Relaxed structures from a DFT study of GeCl4 adsorbed on TiN(111), with a full layer of NH in the places of the next N

They can include metastable forms and reference structures, such as a clean host or a free molecule. Learned potentials proposed many of the starting structures, and made any amorphous part.

A slab (Cl4GeH12N48O12Ti48), relaxed in vdW-DF2 with the first 48 atoms held:
125
Lattice="10.6041 0 0 -5.3021 9.1834 0 0 0 31.7688" pbc="T T F"
O 1.768 0 5.124
O 7.069 0 5.124
O -0.883 1.531 5.124
O 4.418 1.531 5.124
O 1.768 3.061 5.124
O 7.069 3.061 5.124
O -0.883 4.592 5.124
O 4.418 4.592 5.124
O -3.535 6.122 5.124
O 1.768 6.122 5.124
O -0.883 7.653 5.124
O 4.418 7.653 5.124
Ti 3.534 0 6.098
Ti 8.837 0 6.098
Ti 0.883 1.531 6.098
Ti 6.186 1.531 6.098
Ti -1.768 3.061 6.098
Ti 3.534 3.061 6.098
Ti 0.883 4.592 6.098
Ti 6.186 4.592 6.098
Ti -1.768 6.122 6.098
Ti 3.534 6.122 6.098
Ti -4.418 7.653 6.098
Ti 0.883 7.653 6.098
N 0 0 7.348
N 5.302 0 7.348
N 2.651 1.531 7.348
N 7.953 1.531 7.348
N 0 3.061 7.348
N 5.302 3.061 7.348
N -2.651 4.592 7.348
N 2.651 4.592 7.348
N 0 6.122 7.348
N 5.302 6.122 7.348
N -2.651 7.653 7.348
N 2.651 7.653 7.348
Ti 1.768 0 8.597
Ti 7.069 0 8.597
Ti -0.883 1.531 8.597
Ti 4.418 1.531 8.597
Ti 1.768 3.061 8.597
Ti 7.069 3.061 8.597
Ti -0.883 4.592 8.597
Ti 4.418 4.592 8.597
Ti -3.535 6.122 8.597
Ti 1.768 6.122 8.597
Ti -0.883 7.653 8.597
Ti 4.418 7.653 8.597
N 3.536 -0.001 9.848
N 0.882 1.531 9.846
N 6.187 1.53 9.846
N -1.768 3.061 9.847
N 3.535 3.062 9.843
N 0.883 4.592 9.848
N 6.187 4.594 9.848
N -1.767 6.123 9.846
N 3.536 6.125 9.846
N -4.418 7.655 9.846
N 0.885 7.653 9.846
N 8.837 0.001 9.851
Ti 0.008 0.002 11.103
Ti 2.649 1.539 11.089
Ti 7.951 1.538 11.103
Ti -0.007 3.055 11.096
Ti 5.299 3.057 11.088
Ti -2.641 4.595 11.099
Ti 2.659 4.593 11.089
Ti -0.004 6.131 11.099
Ti 5.301 6.135 11.097
Ti -2.654 7.646 11.098
Ti 2.648 7.649 11.102
Ti 0.012 9.182 11.097
N 1.764 0 12.34
N 7.068 0 12.35
N -0.883 1.533 12.35
N 4.42 1.534 12.333
N 1.77 3.059 12.334
N 7.072 3.059 12.34
N -0.887 4.593 12.346
N 4.415 4.592 12.333
N -3.533 6.126 12.345
N 1.769 6.126 12.34
N -0.882 7.65 12.346
N 4.42 7.653 12.35
Ti 3.531 0.003 13.585
Ti 8.839 0.004 13.616
Ti 0.889 1.538 13.641
Ti 6.184 1.536 13.641
Ti 3.537 3.066 13.642
Ti 0.888 4.602 13.585
Ti 6.192 4.592 13.585
Ti -1.764 6.127 13.648
Ti 3.539 6.123 13.641
Ti -1.754 3.069 13.653
Ti 6.186 7.646 13.652
Ti 0.878 7.665 13.653
N 0.005 0.002 14.695
N 5.298 0.004 14.681
N 2.647 1.537 14.667
N 7.95 1.535 14.695
N 0.005 3.065 14.681
N 5.299 3.055 14.667
N 2.659 4.593 14.667
N 7.949 4.59 14.693
N 0.005 6.121 14.693
N 5.303 6.118 14.681
N 2.65 7.649 14.695
N -2.651 7.659 14.693
H 0.013 0.009 15.716
H 5.198 0.058 15.7
H 2.722 1.462 15.688
H 7.934 1.534 15.716
H 0.102 3.117 15.7
H 5.322 3.155 15.688
H 2.557 4.56 15.688
H 7.878 4.587 15.713
H 5.301 6.002 15.7
H 0.038 6.059 15.713
H 2.653 7.632 15.716
H -2.619 7.715 15.713
Cl 3.783 0.741 17.755
Cl 1.404 3.995 17.755
Cl 5.416 4.43 17.755
Ge 3.534 3.055 18.611
Cl 3.534 3.048 20.884

A slab (Cl4GeH12N48O12Ti48), relaxed in rev-vdW-DF2 with the first 48 atoms held:
125
Lattice="10.362 0 0 -5.181 8.9737 0 0 0 31.0434" pbc="T T F"
O 1.727 0 5.007
O 6.908 0 5.007
O -0.863 1.496 5.007
O 4.317 1.496 5.007
O 1.727 2.991 5.007
O 6.908 2.991 5.007
O -0.863 4.487 5.007
O 4.317 4.487 5.007
O -3.454 5.982 5.007
O 1.727 5.982 5.007
O -0.863 7.479 5.007
O 4.317 7.479 5.007
Ti 3.454 0 5.958
Ti 8.635 0 5.958
Ti 0.863 1.496 5.958
Ti 6.045 1.496 5.958
Ti -1.727 2.991 5.958
Ti 3.454 2.991 5.958
Ti 0.863 4.487 5.958
Ti 6.045 4.487 5.958
Ti -1.727 5.982 5.958
Ti 3.454 5.982 5.958
Ti -4.317 7.479 5.958
Ti 0.863 7.479 5.958
N 0 0 7.18
N 5.181 0 7.18
N 2.591 1.496 7.18
N 7.772 1.496 7.18
N 0 2.991 7.18
N 5.181 2.991 7.18
N -2.591 4.487 7.18
N 2.591 4.487 7.18
N 0 5.982 7.18
N 5.181 5.982 7.18
N -2.591 7.479 7.18
N 2.591 7.479 7.18
Ti 1.727 0 8.401
Ti 6.908 0 8.401
Ti -0.863 1.496 8.401
Ti 4.317 1.496 8.401
Ti 1.727 2.991 8.401
Ti 6.908 2.991 8.401
Ti -0.863 4.487 8.401
Ti 4.317 4.487 8.401
Ti -3.454 5.982 8.401
Ti 1.727 5.982 8.401
Ti -0.863 7.479 8.401
Ti 4.317 7.479 8.401
N 0.861 1.49 9.626
N 6.046 1.496 9.619
N -1.721 2.983 9.611
N 3.46 3.004 9.608
N 0.864 4.488 9.623
N 6.046 4.496 9.625
N -1.731 5.989 9.626
N 3.46 5.986 9.626
N -4.317 7.48 9.627
N 0.853 7.476 9.611
N -1.734 8.969 9.624
N 3.461 8.972 9.626
Ti 2.608 1.532 10.808
Ti 7.786 1.496 10.841
Ti -0.007 2.983 10.845
Ti 5.179 3.007 10.832
Ti -2.568 4.461 10.814
Ti 2.603 4.491 10.842
Ti -0.006 5.991 10.849
Ti 2.556 7.476 10.815
Ti -0.006 8.965 10.835
Ti 5.204 6.025 10.898
Ti -2.631 7.479 10.895
Ti -5.162 8.94 10.895
N 1.744 0.028 12.046
N 4.315 1.497 12.043
N 6.913 2.998 12.048
N -0.857 1.49 12.065
N 1.729 2.989 12.053
N -0.868 4.49 12.066
N 4.323 4.497 12.058
N -3.436 5.958 12.052
N 1.731 5.987 12.061
N -0.875 7.477 12.06
N 4.287 7.48 12.052
N 1.731 8.972 12.051
Ti 3.415 0.01 13.261
Ti 0.901 1.469 13.264
Ti 6.047 1.497 13.292
Ti -1.709 2.977 13.328
Ti 3.474 3.011 13.312
Ti 0.87 4.497 13.308
Ti 6.072 4.516 13.256
Ti -1.767 5.98 13.281
Ti 3.466 6.026 13.271
Ti 0.842 7.49 13.315
Ti 3.469 8.944 13.266
N 5.182 0.016 14.328
N 2.602 1.503 14.344
N 7.77 1.492 14.349
N 5.184 2.992 14.337
N 0.015 2.992 14.364
N 2.591 4.491 14.355
N 7.773 4.47 14.368
N -0.002 5.986 14.363
N 2.576 7.483 14.365
N -0.049 0.092 14.537
N 5.13 5.888 14.537
N -2.479 7.485 14.552
Ti -4.316 7.476 15.111
H 5.137 0.04 15.363
H 10.012 0.6 15.383
H 7.617 1.506 15.37
H 2.664 1.582 15.373
H 5.286 2.923 15.363
H 0.084 3.007 15.388
H 2.597 4.416 15.381
H 7.721 4.42 15.393
H 4.856 5.36 15.382
H -0.007 5.964 15.389
H 2.544 7.492 15.39
H -1.91 7.568 15.416
Cl 6.558 2.51 17.341
Cl 5.986 7.463 17.316
Cl 3.044 2.731 17.369
Cl -0.561 8.506 17.46
Ge 4.742 1.62 18.572

A slab (Cl4GeH12N48O12Ti48), relaxed in vdW-DF2 with the first 48 atoms held:
125
Lattice="10.6041 0 0 -5.3021 9.1834 0 0 0 31.7688" pbc="T T F"
O 1.768 0 5.124
O 7.069 0 5.124
O -0.883 1.531 5.124
O 4.418 1.531 5.124
O 1.768 3.061 5.124
O 7.069 3.061 5.124
O -0.883 4.592 5.124
O 4.418 4.592 5.124
O -3.535 6.122 5.124
O 1.768 6.122 5.124
O -0.883 7.653 5.124
O 4.418 7.653 5.124
Ti 3.534 0 6.098
Ti 8.837 0 6.098
Ti 0.883 1.531 6.098
Ti 6.186 1.531 6.098
Ti -1.768 3.061 6.098
Ti 3.534 3.061 6.098
Ti 0.883 4.592 6.098
Ti 6.186 4.592 6.098
Ti -1.768 6.122 6.098
Ti 3.534 6.122 6.098
Ti -4.418 7.653 6.098
Ti 0.883 7.653 6.098
N 0 0 7.348
N 5.302 0 7.348
N 2.651 1.531 7.348
N 7.953 1.531 7.348
N 0 3.061 7.348
N 5.302 3.061 7.348
N -2.651 4.592 7.348
N 2.651 4.592 7.348
N 0 6.122 7.348
N 5.302 6.122 7.348
N -2.651 7.653 7.348
N 2.651 7.653 7.348
Ti 1.768 0 8.597
Ti 7.069 0 8.597
Ti -0.883 1.531 8.597
Ti 4.418 1.531 8.597
Ti 1.768 3.061 8.597
Ti 7.069 3.061 8.597
Ti -0.883 4.592 8.597
Ti 4.418 4.592 8.597
Ti -3.535 6.122 8.597
Ti 1.768 6.122 8.597
Ti -0.883 7.653 8.597
Ti 4.418 7.653 8.597
N 0.882 1.525 9.849
N 6.187 1.531 9.844
N -1.761 3.052 9.834
N 3.542 3.074 9.831
N 0.883 4.593 9.847
N 6.188 4.599 9.848
N -1.771 6.127 9.849
N 3.539 6.126 9.849
N 0.872 7.651 9.833
N -1.773 9.18 9.847
N 3.54 9.181 9.849
N -4.418 7.654 9.851
Ti 7.974 1.531 11.096
Ti 2.674 1.577 11.054
Ti -0.01 3.046 11.098
Ti 5.296 3.082 11.085
Ti -2.623 4.554 11.06
Ti 2.669 4.595 11.096
Ti -0.01 6.136 11.103
Ti 2.603 7.65 11.062
Ti -0.01 9.171 11.088
Ti 5.331 6.178 11.164
Ti -2.707 7.652 11.163
Ti 5.328 9.136 11.161
N 1.792 0.042 12.315
N -0.878 1.524 12.345
N 4.415 1.534 12.32
N 1.77 3.059 12.33
N 7.075 3.066 12.325
N -0.888 4.591 12.344
N 4.423 4.601 12.337
N -3.509 6.083 12.321
N 1.769 6.127 12.339
N -0.895 7.651 12.341
N 4.371 7.654 12.322
N 1.77 9.181 12.33
Ti 3.485 0.003 13.565
Ti 0.92 1.492 13.566
Ti 6.189 1.532 13.613
Ti 0.891 4.602 13.626
Ti 6.215 4.633 13.558
Ti -1.818 6.124 13.585
Ti 3.556 6.171 13.576
Ti 3.56 9.146 13.57
Ti -1.748 3.049 13.667
Ti 3.555 3.078 13.652
Ti 0.863 7.664 13.652
N 5.305 0.014 14.639
N 5.304 3.06 14.646
N 2.662 1.538 14.655
N 7.95 1.529 14.662
N 0.013 3.062 14.678
N 2.651 4.592 14.666
N 7.955 4.575 14.681
N 0 6.125 14.675
N 2.636 7.656 14.678
N -0.039 0.074 14.868
N 5.261 6.044 14.867
N -2.561 7.659 14.879
Ti -4.417 7.65 15.489
H 5.258 0.046 15.666
H -0.333 0.582 15.711
H 7.829 1.53 15.68
H 2.7 1.594 15.678
H 5.404 3.019 15.667
H 0.091 3.068 15.696
H 2.653 4.545 15.689
H 7.901 4.539 15.701
H 4.988 5.522 15.71
H -0.016 6.098 15.697
H -1.991 7.727 15.737
H 2.621 7.664 15.699
Cl 6.713 2.639 17.727
Cl 6.138 7.639 17.721
Cl 3.071 2.851 17.754
Cl -0.591 8.739 17.86
Ge 4.835 1.715 18.967
